Relaxed structures: amorphous Ba0.6Nd0.4O1.2 on 4H-SiC

The learned potential PET-MAD made the insulator by melting and quenching. DFT then relaxed each cell, the stacks only partly.

A periodic stack with two interfaces, and hydrogen caps where the channel is cut (Ba24C120H24Nd16O60Si120), relaxed in r2SCAN:
364
Lattice="9.2284 5.328 0 -9.2284 5.328 0 0 0 53.2561" pbc="T T T"
Si 3.097 5.325 0.009
Si 0.007 10.648 0
C -1.594 4.429 0.537
C 6.145 7.062 0.54
Si -4.599 7.993 0.533
C 0.017 1.791 0.575
C -4.645 4.439 0.626
C 1.528 4.466 0.604
C -6.161 7.095 0.613
C -0.022 7.073 0.606
C 3.079 7.098 0.6
C -1.51 9.739 0.639
C 1.539 9.742 0.597
C 4.628 4.449 0.671
C -3.059 7.107 0.686
Si -0.003 1.785 2.479
Si -4.621 4.43 2.498
Si -1.552 4.431 2.46
Si 1.526 4.451 2.494
Si -0.001 7.1 2.491
Si 3.072 7.106 2.492
Si 6.157 7.097 2.462
Si -1.526 9.764 2.506
Si 1.542 9.755 2.49
Si 4.619 4.457 2.578
Si -6.165 7.092 2.558
Si -3.057 7.098 2.578
C -1.538 0.888 3.142
C 1.538 0.888 3.142
C -6.152 3.552 3.142
C -3.076 3.552 3.142
C 0 3.552 3.142
C 3.076 3.552 3.142
C 6.152 3.552 3.142
C -4.614 6.216 3.142
C -1.538 6.216 3.142
C 1.538 6.216 3.142
C 4.614 6.216 3.142
C 0 8.88 3.142
Si -1.538 0.888 5.036
Si 1.538 0.888 5.036
Si -6.152 3.552 5.036
Si -3.076 3.552 5.036
Si 0 3.552 5.036
Si 3.076 3.552 5.036
Si 6.152 3.552 5.036
Si -4.614 6.216 5.036
Si -1.538 6.216 5.036
Si 1.538 6.216 5.036
Si 4.614 6.216 5.036
Si 0 8.88 5.036
C -3.076 1.776 5.666
C 0 1.776 5.666
C 3.076 1.776 5.666
C -7.69 4.44 5.666
C -4.614 4.44 5.666
C -1.538 4.44 5.666
C 1.538 4.44 5.666
C 4.614 4.44 5.666
C 7.69 4.44 5.666
C -3.076 7.104 5.666
C 0 7.104 5.666
C 3.076 7.104 5.666
Si -3.076 1.776 7.554
Si 0 1.776 7.554
Si 3.076 1.776 7.554
Si -7.69 4.44 7.554
Si -4.614 4.44 7.554
Si -1.538 4.44 7.554
Si 1.538 4.44 7.554
Si 4.614 4.44 7.554
Si 7.69 4.44 7.554
Si -3.076 7.104 7.554
Si 0 7.104 7.554
Si 3.076 7.104 7.554
C 0 0 8.178
C -4.614 2.664 8.178
C -1.538 2.664 8.178
C 1.538 2.664 8.178
C 4.614 2.664 8.178
C -6.152 5.328 8.178
C -3.076 5.328 8.178
C 0 5.328 8.178
C 3.076 5.328 8.178
C 6.152 5.328 8.178
C -1.538 7.992 8.178
C 1.538 7.992 8.178
Si 0 0 10.071
Si -4.614 2.664 10.071
Si -1.538 2.664 10.071
Si 1.538 2.664 10.071
Si 4.614 2.664 10.071
Si -6.152 5.328 10.071
Si -3.076 5.328 10.071
Si 0 5.328 10.071
Si 3.076 5.328 10.071
Si 6.152 5.328 10.071
Si -1.538 7.992 10.071
Si 1.538 7.992 10.071
C -3.076 1.776 10.702
C 0 1.776 10.702
C 3.076 1.776 10.702
C -7.69 4.44 10.702
C -4.614 4.44 10.702
C -1.538 4.44 10.702
C 1.538 4.44 10.702
C 4.614 4.44 10.702
C 7.69 4.44 10.702
C -3.076 7.104 10.702
C 0 7.104 10.702
C 3.076 7.104 10.702
H -3.076 1.776 11.772
H 0 1.776 11.772
H 3.076 1.776 11.772
H -7.69 4.44 11.772
H -4.614 4.44 11.772
H -1.538 4.44 11.772
H 1.538 4.44 11.772
H 4.614 4.44 11.772
H 7.69 4.44 11.772
H -3.076 7.104 11.772
H 0 7.104 11.772
H 3.076 7.104 11.772
H -3.076 1.776 15.632
H 0 1.776 15.632
H 3.076 1.776 15.632
H -7.69 4.44 15.632
H -4.614 4.44 15.632
H -1.538 4.44 15.632
H 1.538 4.44 15.632
H 4.614 4.44 15.632
H 7.69 4.44 15.632
H -3.076 7.104 15.632
H 0 7.104 15.632
H 3.076 7.104 15.632
C -3.076 1.776 16.702
C 0 1.776 16.702
C 3.076 1.776 16.702
C -7.69 4.44 16.702
C -4.614 4.44 16.702
C -1.538 4.44 16.702
C 1.538 4.44 16.702
C 4.614 4.44 16.702
C 7.69 4.44 16.702
C -3.076 7.104 16.702
C 0 7.104 16.702
C 3.076 7.104 16.702
Si 0 0 17.333
Si -4.614 2.664 17.333
Si -1.538 2.664 17.333
Si 1.538 2.664 17.333
Si 4.614 2.664 17.333
Si -6.152 5.328 17.333
Si -3.076 5.328 17.333
Si 0 5.328 17.333
Si 3.076 5.328 17.333
Si 6.152 5.328 17.333
Si -1.538 7.992 17.333
Si 1.538 7.992 17.333
C 0 0 19.227
C -4.614 2.664 19.227
C -1.538 2.664 19.227
C 1.538 2.664 19.227
C 4.614 2.664 19.227
C -6.152 5.328 19.227
C -3.076 5.328 19.227
C 0 5.328 19.227
C 3.076 5.328 19.227
C 6.152 5.328 19.227
C -1.538 7.992 19.227
C 1.538 7.992 19.227
Si -3.076 1.776 19.85
Si 0 1.776 19.85
Si 3.076 1.776 19.85
Si -7.69 4.44 19.85
Si -4.614 4.44 19.85
Si -1.538 4.44 19.85
Si 1.538 4.44 19.85
Si 4.614 4.44 19.85
Si 7.69 4.44 19.85
Si -3.076 7.104 19.85
Si 0 7.104 19.85
Si 3.076 7.104 19.85
C -3.076 1.776 21.738
C 0 1.776 21.738
C 3.076 1.776 21.738
C -7.69 4.44 21.738
C -4.614 4.44 21.738
C -1.538 4.44 21.738
C 1.538 4.44 21.738
C 4.614 4.44 21.738
C 7.69 4.44 21.738
C -3.076 7.104 21.738
C 0 7.104 21.738
C 3.076 7.104 21.738
Si -1.538 0.888 22.369
Si 1.538 0.888 22.369
Si -6.152 3.552 22.369
Si -3.076 3.552 22.369
Si 0 3.552 22.369
Si 3.076 3.552 22.369
Si 6.152 3.552 22.369
Si -4.614 6.216 22.369
Si -1.538 6.216 22.369
Si 1.538 6.216 22.369
Si 4.614 6.216 22.369
Si 0 8.88 22.369
C -1.538 0.888 24.262
C 1.538 0.888 24.262
C -6.152 3.552 24.262
C -3.076 3.552 24.262
C 0 3.552 24.262
C 3.076 3.552 24.262
C 6.152 3.552 24.262
C -4.614 6.216 24.262
C -1.538 6.216 24.262
C 1.538 6.216 24.262
C 4.614 6.216 24.262
C 0 8.88 24.262
Si -3.062 1.776 24.845
Si -4.61 4.45 24.829
Si 3.069 7.101 24.843
Si -0.003 1.776 24.941
Si 1.548 4.432 24.95
Si 4.619 4.439 24.905
Si -1.533 4.453 24.916
Si -6.152 7.092 24.942
Si -3.078 7.108 24.901
Si -0.01 7.105 24.904
Si -1.536 9.759 24.912
Si 1.525 9.77 24.891
C -4.606 4.442 26.705
C -3.049 1.793 26.751
C -1.543 4.484 26.803
C 4.642 4.473 26.783
C -3.104 7.116 26.771
C -0.013 7.101 26.783
C 3.074 7.115 26.763
C -1.532 9.754 26.797
C 1.513 9.755 26.755
C -0.027 1.772 26.866
C 1.576 4.433 26.901
C -6.138 7.054 26.875
Si -4.593 2.674 26.98
Si -6.167 5.2 27.433
Si -3.114 5.358 27.425
Si 6.196 5.355 27.417
Si -1.578 7.966 27.425
Si 1.512 7.993 27.381
Si 1.541 2.598 27.51
Si -1.562 2.742 27.479
Si 4.626 2.71 27.453
Si 0.001 5.351 27.479
Si 3.159 5.369 27.477
Si -0.002 10.617 27.477
O -6.106 4.74 28.994
O -3.389 5.387 29.012
O 6.323 5.573 29.012
O 1.551 7.89 28.997
O -1.732 2.903 29.078
O 4.63 2.919 29.069
O 0.019 5.391 29.112
O 3.349 5.603 29.108
O -1.657 7.886 29.065
O 0.041 10.453 29.116
O 1.538 2.478 29.158
Nd 1.732 4.363 30.346
Nd -0.116 8.568 30.415
Ba -5.326 6.362 30.515
Nd 3.4 7.919 30.472
Nd 5.383 4.49 30.675
Ba -0.861 1.538 30.799
Ba -1.839 5.037 30.809
O 4.628 6.409 31.805
O 1.642 7.313 31.799
O 3.431 3.733 31.888
O -1.677 9.665 31.922
O 0.256 3.84 31.965
O -5.613 4.235 32.174
O -3.282 6.053 33.038
O -2.158 2.567 33.448
Nd 3.043 5.821 33.398
Ba -5.463 7.408 33.758
Ba 1.719 9.064 33.847
Nd -3.931 3.868 33.882
Ba 6.792 5.542 34.12
Ba -0.052 3.77 34.394
Ba -1.647 7.031 34.593
O 4.499 4.463 34.718
O 3.702 7.616 34.687
O 0.943 6.287 34.842
O -5.898 5.256 35.646
O 2.129 2.806 35.687
O -2.439 4.817 35.776
O -0.2 10.025 35.884
O -3.119 7.817 36.708
Nd 4.012 3.683 36.783
Ba 2.126 7.201 36.841
Nd 1.435 0.955 36.981
Nd -4.205 5.671 37.072
Nd -1.061 8.932 37.757
Ba -1.174 4.577 38.115
O 3.433 5.402 38.189
O -5.838 7.04 38.259
O 0.229 2.495 38.392
O -0.168 6.936 38.526
O -3.863 4.176 38.789
O 1.041 9.966 38.753
O 6.939 4.856 39.17
Ba 5.332 6.874 39.271
Ba 2.221 3.654 39.817
Ba -6.018 5.015 40.214
Ba -0.321 0.909 40.339
Ba 0.628 7.304 41.063
Ba 6.28 4.124 41.533
O 6.361 6.698 41.691
O 1.874 1.506 41.915
O 0.377 4.493 41.916
O 3.704 4.48 41.958
O 2.671 8.557 42.101
O -0.464 9.345 42.106
Nd 1.935 3.607 43.191
Ba 4.122 6.694 43.195
Ba -1.618 2.842 43.353
Ba -7.948 4.969 43.499
O 0.634 2.447 44.911
O -3.317 2.107 45.089
O 2.43 5.121 45.141
Nd 1.439 3.714 46.68
Ba 3.443 7.335 46.674
Nd -2.117 2.192 47.086
O -0.518 3.707 47.83
O -3.916 2.988 48.131
O 7.349 5.842 48.587
O 2.498 3.345 48.728
O 2.644 6.762 48.874
O 0.982 9.789 49.031
Ba 0.529 1.651 49.749
Ba -2.194 4.398 50.046
Ba 5.185 6.351 49.966
Nd 2.707 8.885 50.128
Nd -1.031 9.445 50.118
Nd 1.7 5.111 50.166
Ba -5.061 7.634 50.732
O -1.537 2.549 51.495
O -0.086 5.232 51.539
O -4.68 2.822 51.573
O 1.78 2.843 51.596
O 6.243 4.913 51.611
O 3.325 5.217 51.64
O -6.237 5.44 51.555
O -3.431 5.676 51.648
O 1.461 7.826 51.586
O -1.636 7.861 51.592
O -0.006 10.636 51.636
Si -1.549 2.626 53.122
Si -4.621 2.681 53.194
Si 1.546 2.717 53.207
Si 6.209 5.247 53.203
Si -6.171 5.301 53.191
Si -0.051 5.313 53.175
Si -3.167 5.364 53.215
Si 1.509 7.941 53.221
Si -1.533 7.969 53.203

A periodic stack with two interfaces, and hydrogen caps where the channel is cut (Ba24C120H24Nd16O60Si120), relaxed in r2SCAN:
364
Lattice="9.2284 5.328 0 -9.2284 5.328 0 0 0 51.5109" pbc="T T T"
Si 1.572 2.688 0.041
Si -0.014 10.62 0.028
C -4.66 4.424 0.523
C -1.553 4.437 0.543
Si 3.087 5.33 0.497
C -3.05 1.764 0.582
C 0.012 1.775 0.596
C -3.107 7.102 0.555
C -0.009 7.112 0.603
C 3.085 7.119 0.628
C -1.552 9.742 0.636
C 1.523 9.749 0.639
C 3.063 1.778 0.668
C 4.619 4.428 0.678
C 1.514 4.47 0.664
Si -3.062 1.78 2.481
Si 0.001 1.771 2.493
Si -4.62 4.439 2.452
Si -1.547 4.442 2.462
Si -6.152 7.094 2.516
Si -3.083 7.097 2.464
Si -0.01 7.11 2.487
Si -1.537 9.761 2.504
Si 1.533 9.764 2.503
Si 1.523 4.441 2.569
Si 4.627 4.429 2.57
Si 3.078 7.121 2.556
C -1.538 0.888 3.142
C 1.538 0.888 3.142
C -6.152 3.552 3.142
C -3.076 3.552 3.142
C 0 3.552 3.142
C 3.076 3.552 3.142
C 6.152 3.552 3.142
C -4.614 6.216 3.142
C -1.538 6.216 3.142
C 1.538 6.216 3.142
C 4.614 6.216 3.142
C 0 8.88 3.142
Si -1.538 0.888 5.036
Si 1.538 0.888 5.036
Si -6.152 3.552 5.036
Si -3.076 3.552 5.036
Si 0 3.552 5.036
Si 3.076 3.552 5.036
Si 6.152 3.552 5.036
Si -4.614 6.216 5.036
Si -1.538 6.216 5.036
Si 1.538 6.216 5.036
Si 4.614 6.216 5.036
Si 0 8.88 5.036
C -3.076 1.776 5.666
C 0 1.776 5.666
C 3.076 1.776 5.666
C -7.69 4.44 5.666
C -4.614 4.44 5.666
C -1.538 4.44 5.666
C 1.538 4.44 5.666
C 4.614 4.44 5.666
C 7.69 4.44 5.666
C -3.076 7.104 5.666
C 0 7.104 5.666
C 3.076 7.104 5.666
Si -3.076 1.776 7.554
Si 0 1.776 7.554
Si 3.076 1.776 7.554
Si -7.69 4.44 7.554
Si -4.614 4.44 7.554
Si -1.538 4.44 7.554
Si 1.538 4.44 7.554
Si 4.614 4.44 7.554
Si 7.69 4.44 7.554
Si -3.076 7.104 7.554
Si 0 7.104 7.554
Si 3.076 7.104 7.554
C 0 0 8.178
C -4.614 2.664 8.178
C -1.538 2.664 8.178
C 1.538 2.664 8.178
C 4.614 2.664 8.178
C -6.152 5.328 8.178
C -3.076 5.328 8.178
C 0 5.328 8.178
C 3.076 5.328 8.178
C 6.152 5.328 8.178
C -1.538 7.992 8.178
C 1.538 7.992 8.178
Si 0 0 10.071
Si -4.614 2.664 10.071
Si -1.538 2.664 10.071
Si 1.538 2.664 10.071
Si 4.614 2.664 10.071
Si -6.152 5.328 10.071
Si -3.076 5.328 10.071
Si 0 5.328 10.071
Si 3.076 5.328 10.071
Si 6.152 5.328 10.071
Si -1.538 7.992 10.071
Si 1.538 7.992 10.071
C -3.076 1.776 10.702
C 0 1.776 10.702
C 3.076 1.776 10.702
C -7.69 4.44 10.702
C -4.614 4.44 10.702
C -1.538 4.44 10.702
C 1.538 4.44 10.702
C 4.614 4.44 10.702
C 7.69 4.44 10.702
C -3.076 7.104 10.702
C 0 7.104 10.702
C 3.076 7.104 10.702
H -3.076 1.776 11.772
H 0 1.776 11.772
H 3.076 1.776 11.772
H -7.69 4.44 11.772
H -4.614 4.44 11.772
H -1.538 4.44 11.772
H 1.538 4.44 11.772
H 4.614 4.44 11.772
H 7.69 4.44 11.772
H -3.076 7.104 11.772
H 0 7.104 11.772
H 3.076 7.104 11.772
H -3.076 1.776 15.632
H 0 1.776 15.632
H 3.076 1.776 15.632
H -7.69 4.44 15.632
H -4.614 4.44 15.632
H -1.538 4.44 15.632
H 1.538 4.44 15.632
H 4.614 4.44 15.632
H 7.69 4.44 15.632
H -3.076 7.104 15.632
H 0 7.104 15.632
H 3.076 7.104 15.632
C -3.076 1.776 16.702
C 0 1.776 16.702
C 3.076 1.776 16.702
C -7.69 4.44 16.702
C -4.614 4.44 16.702
C -1.538 4.44 16.702
C 1.538 4.44 16.702
C 4.614 4.44 16.702
C 7.69 4.44 16.702
C -3.076 7.104 16.702
C 0 7.104 16.702
C 3.076 7.104 16.702
Si 0 0 17.333
Si -4.614 2.664 17.333
Si -1.538 2.664 17.333
Si 1.538 2.664 17.333
Si 4.614 2.664 17.333
Si -6.152 5.328 17.333
Si -3.076 5.328 17.333
Si 0 5.328 17.333
Si 3.076 5.328 17.333
Si 6.152 5.328 17.333
Si -1.538 7.992 17.333
Si 1.538 7.992 17.333
C 0 0 19.227
C -4.614 2.664 19.227
C -1.538 2.664 19.227
C 1.538 2.664 19.227
C 4.614 2.664 19.227
C -6.152 5.328 19.227
C -3.076 5.328 19.227
C 0 5.328 19.227
C 3.076 5.328 19.227
C 6.152 5.328 19.227
C -1.538 7.992 19.227
C 1.538 7.992 19.227
Si -3.076 1.776 19.85
Si 0 1.776 19.85
Si 3.076 1.776 19.85
Si -7.69 4.44 19.85
Si -4.614 4.44 19.85
Si -1.538 4.44 19.85
Si 1.538 4.44 19.85
Si 4.614 4.44 19.85
Si 7.69 4.44 19.85
Si -3.076 7.104 19.85
Si 0 7.104 19.85
Si 3.076 7.104 19.85
C -3.076 1.776 21.738
C 0 1.776 21.738
C 3.076 1.776 21.738
C -7.69 4.44 21.738
C -4.614 4.44 21.738
C -1.538 4.44 21.738
C 1.538 4.44 21.738
C 4.614 4.44 21.738
C 7.69 4.44 21.738
C -3.076 7.104 21.738
C 0 7.104 21.738
C 3.076 7.104 21.738
Si -1.538 0.888 22.369
Si 1.538 0.888 22.369
Si -6.152 3.552 22.369
Si -3.076 3.552 22.369
Si 0 3.552 22.369
Si 3.076 3.552 22.369
Si 6.152 3.552 22.369
Si -4.614 6.216 22.369
Si -1.538 6.216 22.369
Si 1.538 6.216 22.369
Si 4.614 6.216 22.369
Si 0 8.88 22.369
C -1.538 0.888 24.262
C 1.538 0.888 24.262
C -6.152 3.552 24.262
C -3.076 3.552 24.262
C 0 3.552 24.262
C 3.076 3.552 24.262
C 6.152 3.552 24.262
C -4.614 6.216 24.262
C -1.538 6.216 24.262
C 1.538 6.216 24.262
C 4.614 6.216 24.262
C 0 8.88 24.262
Si -0.019 1.772 24.837
Si -6.143 7.105 24.786
Si -4.604 4.427 24.869
Si -1.538 4.449 24.906
Si 4.631 4.446 24.942
Si 1.537 4.459 24.866
Si -3.062 7.112 24.918
Si -0.004 7.103 24.931
Si 3.081 7.089 24.948
Si 6.143 7.101 24.949
Si 1.526 9.748 24.854
Si 7.699 4.447 24.957
C -0.012 1.783 26.717
C -6.154 7.091 26.704
C -4.6 4.428 26.812
C 4.639 4.426 26.844
C -1.532 4.45 26.765
C 1.55 4.457 26.801
C -3.068 7.111 26.794
C 0.001 7.109 26.814
C 1.534 9.737 26.756
C -3.083 1.782 26.854
Si 1.522 2.669 26.929
C 7.746 4.476 26.878
C 3.071 7.074 26.853
Si -6.162 5.293 26.973
Si -1.536 2.695 27.436
Si -3.039 5.34 27.442
Si -4.606 7.962 27.43
Si 0.092 0.063 27.494
Si -0.027 5.345 27.471
Si 3.113 5.295 27.539
Si -1.529 8.009 27.499
Si 1.533 7.967 27.506
Si 6.191 5.333 27.559
Si 4.588 7.961 27.55
O 0.506 0.338 29.034
O -1.316 2.677 29.013
O -3.065 5.273 29.041
O -4.909 7.734 28.992
O 0.021 5.299 29.081
O -1.577 7.987 29.112
O 1.511 8.112 29.107
O 3.048 5.147 29.161
O 6.179 5.308 29.181
O 4.484 8.056 29.159
Ba 1.077 3.041 29.993
Ba -5.368 5.188 30.301
Nd 4.881 3.963 30.633
Nd -1.575 6.211 30.619
Ba -2.833 2.358 30.878
Nd 2.465 6.892 30.88
Ba -0.199 9.479 30.927
O 3.443 2.111 31.814
O 4.474 5.894 31.928
O -2.648 8.285 31.909
O 2.571 8.894 31.948
O -3.16 5.069 31.954
O 0.376 6.478 31.965
O -0.014 2.691 32.067
Nd 1.545 1.39 33.201
Nd -3.934 6.843 33.272
O -0.11 10.448 33.603
Ba -0.352 4.51 33.948
Ba 5.935 5.232 34.151
Ba -5.521 3.319 34.308
Ba -0.059 7.966 34.283
O -5.66 5.822 34.614
O 1.385 2.746 34.95
O -2.277 6.193 35.025
O 4.932 3.202 35.093
O 1.682 8.796 35.835
O 1.066 5.637 35.873
O 4.358 6.167 35.892
Nd 2.904 4.218 36.102
Ba -7.695 5.834 36.387
Nd -4.072 6.511 36.444
O -4.761 4.387 37.39
O 3.241 2.15 37.577
Ba 2.777 7.466 37.611
Ba -0.499 5.683 37.834
O 2.72 4.868 38.556
O -3.093 6.794 38.643
Ba -2.861 2.414 38.708
O -0.462 3.124 38.651
Ba 5.207 3.924 39.122
Nd 1.698 2.92 39.234
Nd -4.857 5.296 39.413
O 0.412 7.015 39.97
O 6.616 5.791 40.264
O 3.454 8.599 40.265
O -6.776 6.27 40.437
O -3.093 4.275 40.596
Ba 2.488 5.943 41.115
Ba -1.774 6.508 41.14
Ba 1.145 9.309 41.089
O 1.352 3.641 41.383
O 4.287 3.635 41.479
Ba -0.98 2.756 41.728
Nd 2.741 1.991 42.425
Nd -4.569 3.744 42.439
Ba 6.166 4.922 42.588
O 2.473 8.449 43.156
O 0.649 1.146 43.256
O -4.642 5.971 43.283
O -1.6 8.12 43.325
O -1.687 4.664 43.453
O 5.574 7.312 43.538
Nd -2.58 6.404 44.465
Ba 0.515 9.524 44.661
Ba -1.241 2.686 45.196
Ba 3.715 7.282 45.42
O -2.062 6.565 46.696
O 1.789 8.71 46.732
O -3.04 3.282 46.997
O 4.479 5.585 47.148
O 0.165 3.523 47.186
O 8.293 5.553 47.229
Ba -3.404 8.429 48.11
Nd -1.543 4.833 48.199
Nd 6.226 6.622 48.236
Ba -5.303 4.227 48.279
Nd 0.141 8.843 48.416
Nd 0.501 1.714 48.54
Ba 2.492 5.143 48.837
O -1.421 2.588 49.741
O -3.182 5.287 49.761
O 0.07 5.385 49.822
O -6.49 5.548 49.848
O 4.656 7.716 49.807
O -1.501 7.952 49.798
O 4.347 2.842 49.884
O 6.071 5.124 49.908
O 1.659 7.944 49.85
O -0.046 10.556 49.912
O 1.62 2.963 49.966
Si -1.51 2.651 51.411
Si -3.126 5.323 51.389
Si -6.24 5.372 51.439
Si -0.026 5.366 51.443
Si 4.647 7.946 51.421
Si -1.555 7.979 51.435
Si 4.548 2.659 51.463
Si 6.159 5.294 51.504
Si 1.531 7.993 51.477
